Relaxed structures from a DFT study of a free-standing (112) film of 8 cation layers cut from tetragonal (P42/nmc) HfO2; indexed on a 3.6 × 3.6 × 5.2 Å cell, with 3 × (O replaced by NH) on each face per 36 Å² cell

They can include metastable forms, forms that only their symmetry keeps from distorting, and reference structures, such as a clean host or a free molecule. Many lattices were held, and may come from another functional. Learned potentials proposed many of the starting structures, and made any amorphous part.

A film (6 H, 16 Hf, 6 N and 26 O atoms), relaxed in r2SCAN+rVV10:
54
Lattice="5.0421 0 0 0 7.2123 0 0 0 30.5" pbc="T T F"
H 2.989 5.778 6.992
N 3.347 5.838 7.947
H 4.365 5.845 7.859
H 4.403 2.264 8.057
O 1.21 2.105 8.721
N 3.642 2.253 8.733
Hf 2.388 0.412 9.085
Hf 2.323 3.958 9.138
O 1.125 5.859 9.054
Hf 4.976 2.192 10.423
O 3.763 0.095 10.476
O 3.709 4.296 10.617
N 1.188 3.781 10.803
O 1.266 0.603 10.868
Hf 0.212 5.752 10.897
O 4.032 2.08 12.258
O 1.662 5.779 12.31
Hf 2.633 3.989 12.497
Hf 2.665 0.423 12.563
O 4.109 6.024 12.68
O 1.655 2.268 12.973
O 3.945 3.903 14.146
O 1.336 0.194 14.177
Hf 0.099 2.258 14.259
O 3.835 0.634 14.466
O 1.393 4.263 14.464
Hf 0.042 5.808 14.474
Hf 2.489 0.531 16.023
O 1.141 2.076 16.041
O 3.738 5.705 16.034
Hf 2.429 4.082 16.246
O 3.633 2.44 16.346
O 1.195 6.146 16.325
O 0.871 4.072 17.53
O 3.46 0.319 17.82
Hf 4.905 5.916 17.937
Hf 4.936 2.35 18.005
O 0.863 0.559 18.194
O 3.536 4.258 18.242
Hf 2.315 0.587 19.604
O 1.263 5.736 19.634
N 1.339 2.558 19.698
O 3.859 2.044 19.885
O 3.808 6.243 20.023
Hf 2.594 4.146 20.079
O 1.403 0.48 21.448
Hf 0.204 2.38 21.363
Hf 0.139 5.926 21.415
N 3.927 4.086 21.769
O 1.317 4.233 21.78
H 3.167 4.075 22.444
H 3.204 0.493 22.642
N 4.222 0.499 22.553
H 4.58 0.56 23.508

A film (6 H, 16 Hf, 6 N and 26 O atoms), relaxed in r2SCAN+rVV10:
54
Lattice="5.0421 0 0 0 7.2123 0 0 0 30.6" pbc="T T F"
H 2.234 2.133 7
H 0.853 2.171 7.862
H 4.831 5.706 7.895
N 1.87 2.154 7.955
N 4.071 5.705 8.569
O 1.672 5.785 8.971
Hf 2.86 3.984 9.136
Hf 2.79 0.341 9.159
O 4.051 2.208 9.162
O 1.319 3.718 10.429
Hf 0.301 5.795 10.455
N 1.42 0.588 10.658
O 3.95 0.105 10.816
Hf 0.046 2.138 10.927
O 3.831 4.281 10.917
O 1.103 5.577 12.348
O 3.645 2.122 12.372
Hf 2.505 0.402 12.502
O 1.174 2.416 12.737
Hf 2.566 4.055 12.666
O 3.524 5.92 13.003
O 1.297 0.276 14.167
O 3.837 3.828 14.272
Hf 0.023 5.849 14.347
Hf 0.074 2.255 14.474
O 1.338 4.239 14.55
O 3.866 0.647 14.556
O 1.344 2.088 16.042
O 3.857 5.708 16.048
Hf 2.594 0.48 16.124
Hf 2.542 4.097 16.253
O 1.313 6.121 16.325
O 3.817 2.458 16.431
O 1.001 4.028 17.596
O 3.689 0.316 17.863
Hf 0.043 5.893 17.932
Hf 5.022 2.335 18.097
O 1.119 0.614 18.227
O 3.623 4.37 18.252
Hf 2.562 0.597 19.672
O 1.303 5.666 19.682
O 1.424 2.631 19.784
N 3.936 2.147 19.941
Hf 2.819 4.154 20.145
O 3.832 6.229 20.174
O 1.524 0.529 21.438
Hf 0.264 2.393 21.439
Hf 0.334 5.962 21.465
O 4.189 4.162 21.629
N 1.546 4.242 22.031
N 4.386 0.58 22.645
H 3.369 0.563 22.739
H 2.306 4.241 22.705
H 4.751 0.604 23.6

A film (6 H, 16 Hf, 6 N and 26 O atoms), relaxed in r2SCAN+rVV10:
54
Lattice="5.0421 0 0 0 7.2123 0 0 0 31.7" pbc="T T F"
H 2.105 1.404 6.977
H 1.235 0.013 7.066
N 1.871 0.62 7.571
H 4.463 2.003 8.545
O 3.947 5.534 9.069
Hf 2.747 0.019 9.347
N 3.756 2.023 9.289
O 1.507 5.631 9.347
Hf 2.795 3.909 9.596
O 1.036 3.404 10.348
Hf 0.148 5.456 10.8
O 1.48 0.626 10.943
Hf 4.887 2.006 11.242
O 3.996 7.17 11.16
N 3.748 3.962 11.37
O 1.452 5.468 12.347
Hf 2.442 0.142 12.747
O 1.147 2.514 12.936
O 3.693 1.813 12.998
Hf 2.648 3.959 13.167
O 3.619 5.888 13.573
O 1.064 0.194 14.217
Hf 0.116 2.111 14.681
O 3.794 3.665 14.903
O 1.286 4.371 14.9
Hf 4.945 5.917 15.096
O 3.981 0.632 15.521
O 1.46 2.105 16.183
Hf 2.425 4.032 16.606
O 3.808 5.577 16.804
O 1.274 6.285 16.799
Hf 2.637 0.626 17.023
O 3.585 2.542 17.485
O 1.098 4.062 18.129
Hf 0.128 5.991 18.536
O 1.171 0.922 18.705
O 3.667 0.222 18.767
Hf 4.964 2.595 18.956
O 3.974 4.481 19.358
N 1.225 5.989 20.335
Hf 2.365 0.731 20.462
O 1.473 2.78 20.541
O 4 2.109 20.758
Hf 2.668 4.493 20.903
O 3.555 6.546 21.359
Hf 0.273 6.041 22.108
N 1.235 0.715 22.415
Hf 0.223 2.717 22.355
O 4.027 4.318 22.355
O 1.423 4.413 22.633
H 1.943 0.738 23.158
N 4.384 2.116 24.128
H 3.746 2.723 24.631
H 4.617 1.332 24.723
